Relaxed structures from a DFT study of the As vacancy at the As core of the 90° Shockley partial in GaAs (F-43m)

They can include metastable forms and reference structures, such as a clean host or a free molecule. Learned potentials proposed many of the starting structures, and made any amorphous part.

The defect in the dipole's cell (As287Ga288, charge -3), relaxed in r2SCAN:
575
Lattice="19.6274 -19.6999 0.0151 21.968 19.6999 -0.0305 0 0 16.0337" pbc="T T T"
As 20.435 -16.827 0.024
Ga 22.723 -15.996 0.019
As 15.683 -13.536 0.021
As 22.628 -13.536 0.012
Ga 17.998 -12.712 0.018
As 10.982 -10.27 0.024
As 17.968 -10.251 0.013
Ga 20.286 -9.432 0.008
As 20.322 -6.974 0.007
Ga 8.595 -6.126 0.022
Ga 15.698 -6.141 0.003
Ga 22.642 -6.148 0.001
As 8.502 -3.666 0.023
As 15.827 -3.683 -0.003
As 22.767 -3.691 0
As 36.197 -3.743 0.025
Ga 3.81 -2.873 0.022
Ga 18.189 -2.865 0.003
Ga 25.097 -2.862 -0.003
As 18.538 -0.42 0.004
As 38.189 -0.43 -0.007
Ga 28.028 0.326 -0.01
Ga 1.115 0.412 0.036
Ga 20.87 0.415 -0.002
Ga 35.857 0.381 0.011
As 35.46 2.834 0.015
As 21.151 2.868 0
As 14.361 3.009 -0.009
Ga 23.494 3.69 0.006
Ga 37.755 3.703 -0.003
Ga 16.643 3.765 0
As 30.622 6.056 0.025
As 16.709 6.202 0
As 23.593 6.15 0.001
Ga 32.945 6.931 0.006
Ga 19.006 7.001 -0.005
Ga 25.931 6.951 0.009
As 19.021 9.448 -0.003
As 25.953 9.418 0.002
Ga 14.421 10.247 0.006
Ga 28.282 10.235 0.013
Ga 21.321 10.267 -0.006
As 14.387 12.686 0.028
As 21.278 12.721 -0.009
As 28.249 12.706 -0.002
Ga 16.667 13.52 -0.001
Ga 23.582 13.539 -0.008
As 23.474 15.994 -0.013
Ga 18.827 16.812 -0.011
As 3.457 -0.419 0.088
Ga 7.913 0.398 0.063
Ga 30.648 3.551 0.05
Ga 13.884 0.627 0.274
Ga 11.643 0.616 1.307
Ga 12.174 -6.057 1.947
As 12.237 -3.571 1.855
As 34.648 -0.436 1.943
As 10.971 2.94 1.897
Ga 8.709 7.037 1.942
As 16.981 -16.818 2.03
Ga 19.28 -15.99 2.029
As 19.172 -13.534 2.02
As 26.052 -13.495 1.989
Ga 14.486 -12.732 2.028
Ga 21.475 -12.713 2.014
As 14.475 -10.252 2.016
As 21.442 -10.257 2.009
As 28.313 -10.229 1.981
Ga 9.819 -9.409 2.034
Ga 16.804 -9.425 2.02
Ga 23.744 -9.423 2.005
Ga 30.618 -9.443 1.987
As 16.841 -6.958 2.022
As 23.776 -6.974 2.001
As 30.597 -7.012 1.989
As 9.827 -6.91 2.021
Ga 26.084 -6.151 1.992
Ga 19.178 -6.146 2.013
Ga 32.845 -6.103 1.996
As 5.026 -3.679 2.034
As 19.308 -3.686 2.018
As 26.195 -3.708 1.99
As 32.765 -3.638 2.004
Ga 21.652 -2.856 2.003
Ga 28.5 -2.861 1.985
Ga 35.046 -2.851 2.014
Ga 14.68 -2.808 1.98
As 29.13 -0.502 1.985
As 22 -0.412 1.993
Ga 17.499 0.415 2.03
Ga 24.386 0.397 1.957
Ga 39.284 0.425 1.993
As 31.863 2.685 2.032
As 4.243 2.874 2.008
As 17.719 2.876 2.001
As 24.666 2.853 1.992
Ga 27.061 3.622 2.007
Ga 34.194 3.601 2.014
Ga 20.028 3.699 2.004
Ga 6.495 3.762 1.964
Ga 13.213 3.833 1.967
As 27.107 6.105 2.002
As 34.136 6.095 2.006
As 20.132 6.157 1.999
As 13.27 6.253 1.995
Ga 29.463 6.893 2.039
Ga 15.571 7.013 2.002
Ga 22.446 6.98 2.002
As 22.475 9.44 1.999
As 29.472 9.396 2.013
As 15.572 9.451 2.005
Ga 17.866 10.262 1.999
Ga 24.793 10.259 2.003
As 17.823 12.705 1.998
As 24.762 12.723 1.999
Ga 20.109 13.534 1.995
Ga 27.081 13.556 2.005
As 20 15.983 1.989
Ga 22.279 16.815 1.989
As 21.974 19.273 1.998
Ga 7.344 -2.796 2.071
As 15.208 -0.397 2.059
Ga 4.654 0.422 2.076
As 7.038 -0.34 2.21
Ga 32.038 0.139 2.223
As 11.752 -0.36 3.635
Ga 11.188 -2.752 3.916
Ga 27.851 0.293 3.943
Ga 35.818 0.406 3.905
Ga 9.86 3.815 3.926
As 9.85 6.248 3.937
As 20.44 -16.825 4.033
Ga 22.73 -15.995 4.031
As 15.69 -13.536 4.028
As 22.622 -13.543 4.019
Ga 18.004 -12.714 4.025
Ga 24.912 -12.712 4.009
As 10.983 -10.276 4.032
As 17.976 -10.254 4.018
As 24.87 -10.266 4.006
Ga 27.164 -9.45 3.992
Ga 13.302 -9.395 4.012
Ga 20.292 -9.435 4.013
As 20.331 -6.978 4.01
As 27.163 -7.022 4
As 13.32 -6.902 3.988
Ga 29.461 -6.247 4.002
Ga 15.675 -6.109 4.023
Ga 22.647 -6.146 4.004
Ga 8.672 -6.013 4.031
As 29.465 -3.847 3.999
As 22.774 -3.694 4
As 36.207 -3.725 3.996
As 15.772 -3.641 4.031
As 8.698 -3.501 4.037
Ga 3.783 -2.885 4.027
Ga 25.101 -2.868 3.993
Ga 18.157 -2.846 4.016
As 3.45 -0.426 4.029
As 25.456 -0.434 3.973
As 38.173 -0.415 3.985
Ga 1.13 0.417 4.015
Ga 14.052 0.401 4.046
Ga 20.876 0.415 4.016
As 28.208 2.766 4.014
As 14.286 2.877 3.953
As 21.165 2.869 4.001
As 35.446 2.857 4.018
As 7.577 3.003 3.994
Ga 16.582 3.695 3.997
Ga 23.51 3.685 3.994
Ga 37.755 3.702 4.004
As 30.633 5.999 4.039
As 16.68 6.153 4
As 23.606 6.152 3.998
Ga 32.945 6.921 4.011
Ga 12.138 7.048 3.992
Ga 18.984 6.97 4
Ga 25.945 6.962 3.998
As 19.008 9.423 3.998
As 25.976 9.439 4
As 12.125 9.477 3.99
Ga 14.416 10.289 3.989
Ga 21.309 10.251 4.002
Ga 28.311 10.274 4.008
As 14.375 12.733 3.981
As 21.268 12.706 3.998
As 28.309 12.766 4.002
Ga 16.665 13.533 3.993
Ga 23.571 13.527 4
As 23.455 15.983 3.996
Ga 18.836 16.829 3.986
Ga 31.69 -2.922 4.104
As 18.52 -0.402 4.073
Ga 30.652 3.454 4.062
Ga 8.072 0.612 4.297
As 31.23 -0.553 4.445
Ga 10.311 0.605 5.332
As 10.944 2.93 5.905
As 16.968 -16.825 6.045
Ga 19.272 -15.999 6.04
As 19.165 -13.541 6.033
As 26.046 -13.5 6.027
Ga 14.501 -12.716 6.029
Ga 21.47 -12.722 6.027
As 21.432 -10.266 6.021
As 14.481 -10.243 6.013
As 28.31 -10.248 5.994
Ga 30.609 -9.45 6.014
Ga 9.818 -9.412 6.033
Ga 16.81 -9.428 6.02
Ga 23.733 -9.435 6.009
As 16.848 -6.966 6.012
As 23.755 -6.988 6.012
As 30.602 -7.028 6.012
As 9.825 -6.914 6.034
Ga 19.182 -6.152 6.012
Ga 26.06 -6.176 6.005
Ga 32.891 -6.225 6.039
Ga 12.169 -6.058 6.012
As 5.001 -3.712 6.023
As 19.311 -3.696 6.006
As 26.141 -3.741 6.013
As 12.223 -3.568 6.008
Ga 21.652 -2.866 6
Ga 28.429 -2.905 5.985
Ga 35.08 -2.909 6.006
Ga 7.304 -2.818 6.02
As 28.911 -0.538 5.968
As 34.86 -0.453 5.96
As 21.992 -0.421 6.004
Ga 24.33 0.411 5.969
Ga 39.293 0.42 5.99
As 4.234 2.875 6.024
As 17.697 2.873 6.007
As 24.648 2.862 5.999
Ga 13.235 3.728 5.965
Ga 20.022 3.686 6
Ga 27.029 3.655 5.986
Ga 34.229 3.653 6.042
Ga 6.498 3.759 6.024
As 20.127 6.148 6.003
As 27.095 6.127 6.004
As 34.154 6.128 6.02
As 13.257 6.179 5.978
Ga 29.451 6.908 6.014
Ga 8.71 7.016 5.96
Ga 15.549 6.998 5.993
Ga 22.445 6.967 6
As 15.557 9.446 5.991
As 22.471 9.428 6.003
As 29.468 9.405 6.012
Ga 17.86 10.245 5.996
Ga 24.79 10.244 6.003
As 17.821 12.689 5.987
As 24.752 12.705 6.002
Ga 20.106 13.533 5.999
Ga 27.07 13.53 6.001
As 19.999 15.986 5.993
Ga 22.282 16.819 6.002
As 22.009 19.283 6.005
As 32.851 -3.804 6.062
Ga 14.634 -2.779 6.057
As 6.752 -0.405 6.102
Ga 4.47 0.409 6.07
Ga 17.322 0.425 6.068
As 31.922 2.747 6.129
As 14.926 -0.327 6.197
Ga 32.536 0.314 6.294
As 10.202 -0.388 7.64
Ga 10.811 -2.779 7.917
Ga 27.733 0.368 7.886
Ga 9.875 3.777 7.926
As 20.433 -16.831 8.049
Ga 22.721 -16 8.04
As 15.676 -13.542 8.04
As 22.623 -13.542 8.031
Ga 17.993 -12.719 8.038
Ga 24.904 -12.677 8.019
As 10.977 -10.275 8.044
As 17.962 -10.256 8.03
As 24.875 -10.236 8.015
Ga 13.306 -9.43 8.021
Ga 20.281 -9.438 8.025
Ga 27.179 -9.429 7.999
As 13.348 -6.952 7.995
As 20.311 -6.981 8.024
As 27.196 -6.989 8.006
Ga 22.628 -6.155 8.016
Ga 29.501 -6.189 8.015
Ga 8.595 -6.129 8.039
Ga 15.695 -6.144 8.019
As 36.218 -3.785 7.997
As 8.501 -3.668 8.04
As 15.823 -3.685 8.012
As 22.738 -3.701 8.018
As 29.541 -3.75 8.001
Ga 3.809 -2.877 8.041
Ga 18.184 -2.867 8.014
Ga 25.057 -2.868 8.001
As 18.53 -0.422 8.012
As 25.372 -0.426 7.997
As 38.236 -0.439 8.014
Ga 20.857 0.418 7.991
Ga 35.925 0.369 7.955
As 28.16 2.815 8.002
As 35.444 2.812 8.041
As 7.633 2.878 8.003
As 21.151 2.868 8.008
As 14.362 3.009 8.003
Ga 23.495 3.688 8.001
Ga 37.746 3.696 8.028
Ga 16.643 3.769 8.008
As 23.593 6.149 8.009
As 30.603 6.058 8.036
As 9.842 6.21 7.957
As 16.705 6.209 8.003
Ga 32.935 6.925 8.021
Ga 12.139 6.994 7.982
Ga 19.007 6.999 8.006
Ga 25.931 6.952 8.011
As 12.131 9.421 7.985
As 19.018 9.446 8.005
As 25.953 9.418 8.013
Ga 14.426 10.23 8.012
Ga 28.286 10.222 8.023
Ga 21.32 10.262 8.006
As 14.393 12.662 8.031
As 21.275 12.716 8.005
As 28.251 12.697 8.012
Ga 16.678 13.48 7.996
Ga 23.581 13.534 8.008
As 23.473 15.99 8.006
Ga 18.841 16.798 8.006
Ga 31.85 -3.011 8.14
As 3.459 -0.423 8.117
Ga 1.118 0.409 8.076
Ga 7.911 0.396 8.081
Ga 30.579 3.557 8.07
Ga 13.889 0.626 8.286
As 32.398 -0.637 8.629
Ga 11.646 0.614 9.322
As 34.668 -0.615 9.81
As 12.236 -3.574 9.873
As 28.712 -0.473 9.941
As 10.973 2.936 9.913
As 19.163 -13.542 10.04
As 26.047 -13.508 10.006
Ga 14.456 -12.766 10.044
Ga 21.468 -12.721 10.033
As 14.457 -10.278 10.034
As 21.432 -10.265 10.027
As 28.303 -10.258 9.997
Ga 30.613 -9.503 10.002
Ga 16.789 -9.444 10.037
Ga 23.735 -9.433 10.022
As 30.599 -7.085 10.001
As 16.827 -6.973 10.039
As 23.759 -6.984 10.017
As 9.826 -6.914 10.039
Ga 19.163 -6.157 10.03
Ga 26.067 -6.17 10.006
Ga 12.172 -6.06 9.966
As 19.283 -3.697 10.036
As 26.151 -3.72 10
Ga 35.088 -3.025 10.016
Ga 21.62 -2.864 10.019
Ga 28.464 -2.931 10.005
Ga 14.68 -2.809 9.998
As 21.91 -0.413 10.026
Ga 17.503 0.417 10.046
Ga 24.248 0.423 9.986
Ga 39.253 0.413 10.045
As 4.243 2.866 10.027
As 17.719 2.879 10.014
As 24.63 2.866 10.014
Ga 34.14 3.531 10.04
Ga 20.03 3.698 10.018
Ga 27.016 3.657 10.016
Ga 6.494 3.752 9.982
Ga 13.215 3.829 9.983
As 34.093 6.045 10.024
As 27.088 6.127 10.024
As 13.271 6.247 10.01
As 20.13 6.157 10.014
Ga 8.704 7.014 9.959
Ga 15.574 7.004 10.015
Ga 22.447 6.976 10.016
As 15.574 9.439 10.021
As 22.473 9.437 10.015
As 29.469 9.392 10.035
Ga 17.869 10.249 10.015
Ga 24.793 10.254 10.019
As 17.825 12.692 10.013
As 24.761 12.718 10.016
Ga 20.11 13.524 10.013
Ga 27.082 13.55 10.02
As 20.002 15.975 10.01
Ga 22.281 16.81 10.01
As 21.953 19.266 10.034
As 16.973 -16.83 10.056
Ga 19.275 -15.997 10.052
Ga 9.816 -9.414 10.053
Ga 32.884 -6.297 10.085
As 5.027 -3.684 10.051
Ga 7.345 -2.799 10.088
As 15.211 -0.397 10.076
Ga 4.657 0.417 10.099
As 31.694 2.74 10.139
Ga 29.45 6.888 10.061
As 32.839 -3.883 10.161
As 7.04 -0.343 10.229
Ga 30.987 0.359 10.347
As 11.757 -0.361 11.651
Ga 11.189 -2.752 11.933
Ga 27.629 0.379 11.924
Ga 9.861 3.806 11.943
As 20.443 -16.832 12.05
Ga 22.731 -16.001 12.047
As 15.661 -13.566 12.045
As 22.617 -13.55 12.036
Ga 17.983 -12.734 12.042
Ga 24.907 -12.723 12.025
As 17.96 -10.272 12.036
As 24.859 -10.28 12.022
Ga 27.154 -9.477 12.007
Ga 13.293 -9.409 12.031
Ga 20.279 -9.447 12.031
As 27.144 -7.051 12.01
As 20.316 -6.989 12.027
As 13.315 -6.913 12.006
Ga 29.454 -6.336 12.001
Ga 22.631 -6.156 12.02
Ga 15.669 -6.116 12.042
Ga 8.672 -6.014 12.049
As 29.436 -3.937 11.988
As 36.226 -3.766 12.039
As 22.742 -3.703 12.015
Ga 3.784 -2.888 12.045
Ga 25.059 -2.879 12
Ga 18.148 -2.849 12.04
As 3.447 -0.43 12.049
As 25.32 -0.428 11.997
As 38.04 -0.437 11.989
Ga 1.124 0.41 12.039
Ga 35.61 0.367 11.985
As 28.141 2.802 12.044
As 35.389 2.82 12.044
As 14.288 2.877 11.972
As 21.155 2.872 12.027
As 7.578 2.997 12.011
Ga 16.585 3.693 12.016
Ga 23.497 3.694 12.025
Ga 37.725 3.67 12.019
As 9.848 6.237 11.956
As 16.681 6.151 12.019
As 23.6 6.158 12.023
Ga 32.929 6.9 12.042
Ga 12.139 7.028 12.013
Ga 18.984 6.969 12.02
Ga 25.939 6.968 12.031
As 19.006 9.423 12.021
As 25.973 9.443 12.023
As 12.127 9.451 12.013
Ga 14.433 10.22 12.037
Ga 21.309 10.248 12.021
Ga 28.308 10.275 12.028
As 21.268 12.703 12.019
As 28.308 12.766 12.019
Ga 16.679 13.494 12.024
Ga 23.571 13.523 12.018
As 23.455 15.978 12.015
Ga 18.838 16.817 12.007
As 10.975 -10.293 12.052
As 15.766 -3.647 12.051
As 8.699 -3.503 12.054
As 18.501 -0.403 12.105
Ga 14.056 0.401 12.064
Ga 20.848 0.42 12.066
As 30.601 6.017 12.098
As 14.408 12.646 12.065
Ga 31.653 -3.055 12.151
Ga 30.59 3.491 12.201
Ga 8.076 0.608 12.314
As 31.131 -0.668 12.643
Ga 10.314 0.603 13.349
As 28.864 -0.635 13.75
As 10.945 2.929 13.925
As 16.963 -16.832 14.05
Ga 19.269 -16.006 14.049
As 19.16 -13.547 14.047
As 26.046 -13.502 14.043
Ga 14.472 -12.754 14.049
Ga 21.466 -12.726 14.042
As 14.467 -10.27 14.03
As 21.428 -10.27 14.037
As 28.308 -10.251 14.012
Ga 30.61 -9.464 14.033
Ga 16.798 -9.443 14.038
Ga 23.729 -9.441 14.025
As 16.842 -6.977 14.03
As 23.748 -6.995 14.025
As 30.596 -7.041 14.03
Ga 19.177 -6.157 14.032
Ga 26.054 -6.194 14.016
Ga 12.169 -6.06 14.029
As 26.106 -3.755 14.008
As 5.002 -3.711 14.039
As 19.308 -3.7 14.027
As 12.223 -3.569 14.026
Ga 28.408 -3.03 13.974
Ga 21.65 -2.866 14.03
Ga 35.078 -2.942 14.036
Ga 7.306 -2.818 14.037
As 21.994 -0.421 14.046
Ga 24.333 0.418 14.048
Ga 39.226 0.406 13.994
As 4.237 2.874 14.04
As 17.695 2.872 14.03
As 24.634 2.868 14.036
Ga 13.235 3.726 13.986
Ga 20.019 3.689 14.027
Ga 27.009 3.654 14.048
Ga 6.5 3.758 14.04
As 27.091 6.128 14.039
As 34.12 6.065 14.039
As 13.258 6.176 14.004
As 20.124 6.15 14.026
Ga 8.71 7.013 13.977
Ga 15.555 6.979 14.025
Ga 22.442 6.97 14.027
As 15.568 9.421 14.04
As 22.47 9.43 14.025
As 29.462 9.419 14.04
Ga 17.862 10.247 14.026
Ga 24.789 10.246 14.027
As 17.823 12.694 14.032
As 24.752 12.707 14.021
Ga 20.107 13.535 14.02
Ga 27.069 13.532 14.018
As 19.997 15.989 14.018
Ga 22.279 16.822 14.018
As 21.968 19.281 14.008
Ga 9.817 -9.412 14.052
As 9.825 -6.915 14.05
Ga 32.879 -6.236 14.074
As 32.835 -3.806 14.121
Ga 14.633 -2.78 14.078
As 34.722 -0.514 14.073
As 6.756 -0.405 14.118
Ga 4.476 0.409 14.082
Ga 17.315 0.425 14.1
Ga 34.147 3.561 14.085
Ga 29.442 6.93 14.066
As 14.922 -0.327 14.22
As 31.871 2.528 14.207
Ga 32.332 -0.142 14.719
As 10.202 -0.387 15.658
Ga 10.811 -2.778 15.934
Ga 9.875 3.781 15.944
Ga 24.909 -12.668 16.034
As 24.885 -10.225 16.031
Ga 13.31 -9.426 16.036
Ga 27.189 -9.406 16.013
As 27.213 -6.96 16.018
As 13.351 -6.949 16.011
Ga 29.521 -6.135 16.02
As 29.579 -3.683 15.995
Ga 31.786 -2.544 15.995
As 25.563 -0.434 15.976
As 28.227 2.801 16.017
As 7.634 2.882 16.021
As 9.843 6.216 15.977
Ga 12.139 7.004 16.005
As 12.129 9.436 16.012
